Relaxed structures from a DFT study of these cases:
- solid Ca(C2H12B2N)2(dme) (C2H12B2N has SMILES [BH3-][N+]([BH3-])(C)C); molecular crystal, 4 formula units per primitive cell
- gaseous Ca(C2H12B2N)2(dme) (C2H12B2N has SMILES [BH3-][N+]([BH3-])(C)C); 4 formula units per primitive cell

They can include metastable forms, forms that only their symmetry keeps from distorting, and reference structures, such as a clean host or a free molecule. Many lattices were held, and may come from another functional.

The crystal (CaB4C8H34N2O2), relaxed in rev-vdW-DF2 with the lattice free:
{"group": "P-1", "cell": {"a": 9.369, "b": 14.101, "c": 14.721, "alpha": 89.76, "beta": 76.41, "gamma": 76.53}, "sites": [["B", "2i", 0.1667, 0.7884, 0.9979], ["B", "2i", 0.2022, 0.081, 0.378], ["B", "2i", 0.2075, 0.6829, 0.5335], ["B", "2i", 0.2218, 0.3606, 0.8721], ["B", "2i", 0.2355, 0.3041, 0.6999], ["B", "2i", 0.2447, 0.7603, 0.6859], ["B", "2i", 0.2642, 0.6488, 0.1015], ["B", "2i", 0.2789, 0.1207, 0.2005], ["C", "2i", 0.0094, 0.8323, 0.3652], ["C", "2i", 0.0873, 0.3549, 0.1137], ["C", "2i", 0.1264, 0.0437, 0.7148], ["C", "2i", 0.1343, 0.0107, 0.8114], ["C", "2i", 0.1393, 0.3802, 0.475], ["C", "2i", 0.1603, 0.4527, 0.3255], ["C", "2i", 0.1941, 0.4243, 0.2228], ["C", "2i", 0.2069, 0.0559, 0.9486], ["C", "2i", 0.2807, 0.4659, 0.737], ["C", "2i", 0.3017, 0.9481, 0.2495], ["C", "2i", 0.3497, 0.6319, 0.9267], ["C", "2i", 0.3656, 0.8063, 0.5258], ["C", "2i", 0.4373, 0.7462, 0.0086], ["C", "2i", 0.46, 0.6455, 0.5754], ["C", "2i", 0.4671, 0.3201, 0.7499], ["C", "2i", 0.472, 0.0372, 0.2862], ["Ca", "2i", 0.0327, 0.2454, 0.8426], ["Ca", "2i", 0.0444, 0.2509, 0.3191], ["H", "2i", 0.0004, 0.6846, 0.8877], ["H", "2i", 0.0176, 0.4098, 0.5054], ["H", "2i", 0.0234, 0.0008, 0.8515], ["H", "2i", 0.046, 0.5016, 0.3487], ["H", "2i", 0.0496, 0.8874, 0.399], ["H", "2i", 0.0593, 0.7514, 0.9973], ["H", "2i", 0.0638, 0.4244, 0.0792], ["H", "2i", 0.0716, 0.0881, 0.3705], ["H", "2i", 0.0851, 0.3961, 0.8822], ["H", "2i", 0.0917, 0.9889, 0.677], ["H", "2i", 0.0961, 0.7632, 0.3519], ["H", "2i", 0.0963, 0.1786, 0.5889], ["H", "2i", 0.0977, 0.3415, 0.7126], ["H", "2i", 0.1007, 0.7523, 0.5298], ["H", "2i", 0.1036, 0.044, 0.9966], ["H", "2i", 0.1341, 0.8466, 0.0664], ["H", "2i", 0.14, 0.8322, 0.6862], ["H", "2i", 0.1459, 0.1278, 0.1963], ["H", "2i", 0.1576, 0.6133, 0.0961], ["H", "2i", 0.1595, 0.5009, 0.7516], ["H", "2i", 0.1615, 0.6205, 0.584], ["H", "2i", 0.1772, 0.3093, 0.5034], ["H", "2i", 0.1871, 0.4898, 0.1813], ["H", "2i", 0.1874, 0.9526, 0.2404], ["H", "2i", 0.1956, 0.6941, 0.7277], ["H", "2i", 0.1971, 0.8291, 0.9253], ["H", "2i", 0.1992, 0.3098, 0.0775], ["H", "2i", 0.2045, 0.4307, 0.4917], ["H", "2i", 0.2182, 0.9404, 0.8064], ["H", "2i", 0.2187, 0.1616, 0.4004], ["H", "2i", 0.2262, 0.7088, 0.1693], ["H", "2i", 0.2304, 0.0228, 0.4367], ["H", "2i", 0.237, 0.0536, 0.6743], ["H", "2i", 0.2428, 0.1157, 0.9774], ["H", "2i", 0.2443, 0.4906, 0.3398], ["H", "2i", 0.2445, 0.2741, 0.8935], ["H", "2i", 0.2552, 0.5979, 0.9274], ["H", "2i", 0.2571, 0.2187, 0.7227], ["H", "2i", 0.2641, 0.8647, 0.5275], ["H", "2i", 0.2694, 0.6478, 0.4542], ["H", "2i", 0.2726, 0.4075, 0.9205], ["H", "2i", 0.2961, 0.2002, 0.2247], ["H", "2i", 0.2973, 0.9882, 0.9394], ["H", "2i", 0.2984, 0.307, 0.618], ["H", "2i", 0.3082, 0.3753, 0.1986], ["H", "2i", 0.3242, 0.8961, 0.3034], ["H", "2i", 0.3305, 0.4673, 0.6615], ["H", "2i", 0.3353, 0.5064, 0.777], ["H", "2i", 0.3364, 0.7837, 0.7224], ["H", "2i", 0.364, 0.0917, 0.1244], ["H", "2i", 0.3709, 0.5835, 0.1097], ["H", "2i", 0.3743, 0.6696, 0.8611], ["H", "2i", 0.3839, 0.9226, 0.1823], ["H", "2i", 0.4053, 0.8004, 0.0678], ["H", "2i", 0.4223, 0.7814, 0.4527], ["H", "2i", 0.4292, 0.5843, 0.6152], ["H", "2i", 0.4439, 0.8347, 0.5576], ["H", "2i", 0.4489, 0.9925, 0.7808], ["H", "2i", 0.4491, 0.5743, 0.9321], ["H", "2i", 0.4617, 0.3257, 0.3932], ["H", "2i", 0.4659, 0.3117, 0.9829], ["H", "2i", 0.468, 0.7826, 0.9429], ["H", "2i", 0.475, 0.676, 0.3239], ["H", "2i", 0.4841, 0.2434, 0.7683], ["H", "2i", 0.4851, 0.38, 0.4979], ["H", "2i", 0.4858, 0.6401, 0.2048], ["H", "2i", 0.4864, 0.1097, 0.3031], ["H", "2i", 0.4953, 0.9878, 0.342], ["N", "2i", 0.3022, 0.3632, 0.7644], ["N", "2i", 0.3064, 0.7037, 0.0081], ["N", "2i", 0.3145, 0.0459, 0.2784], ["N", "2i", 0.321, 0.7236, 0.5793], ["O", "2i", 0.0158, 0.1356, 0.7241], ["O", "2i", 0.0822, 0.3735, 0.2108], ["O", "2i", 0.1677, 0.364, 0.3752], ["O", "2i", 0.1777, 0.0847, 0.8593]]}

A free molecule (4 B, 8 C, 1 Ca, 34 H, 2 N and 2 O atoms), relaxed in rev-vdW-DF2:
51
pbc="F F F"
H -1.281 3.334 0.739
H -2.548 2.085 0.472
H -2.463 3.514 -0.618
H 2.74 -0.541 -1.807
H 2.99 0.732 -3.053
H 1.638 -0.457 -3.227
H 0.579 3.371 -0.906
H -0.648 3.602 -2.205
H 0.016 1.423 -3.239
H 1.412 2.556 -3.119
H -2.799 -4.131 -0.342
H -1.035 -3.926 -0.105
H -1.662 -4.4 -1.716
H -2.888 -2.791 -3.05
H -3.166 -1.139 -2.413
H -4.027 -2.526 -1.676
H 3.245 1.768 1.869
H 3.805 0.738 3.222
H 2.816 2.21 3.552
H 2.21 -0.614 4.445
H 0.477 -0.57 3.993
H 1.222 0.858 4.779
H -0.389 -2.548 -2.882
H -3.328 -1.864 0.634
H 2.93 -1.341 2.138
H 0.375 2.429 2.984
H -0.735 -0.702 -2.158
H 0.314 -2.058 -1.067
H -1.35 -1.693 0.928
H -2.342 -0.321 -0.196
H 0.975 -1.328 1.684
H 2.28 -0.181 0.63
H 0.886 1.919 1.105
H -0.468 0.814 2.142
O -1.017 2.031 -0.882
O 1.393 0.995 -1.734
C -1.875 2.799 -0.019
C 2.239 0.131 -2.514
C -0.094 2.849 -1.613
C 0.69 1.952 -2.539
C -1.862 -3.8 -0.815
C -3.085 -2.2 -2.143
C 2.982 1.372 2.859
C 1.394 0.027 4.078
N -1.966 -2.364 -1.181
N 1.743 0.564 2.738
B -0.611 -1.898 -1.876
B -2.277 -1.512 0.135
B 2.008 -0.656 1.74
B 0.562 1.499 2.221
Ca -0.001 -0.012 0.01
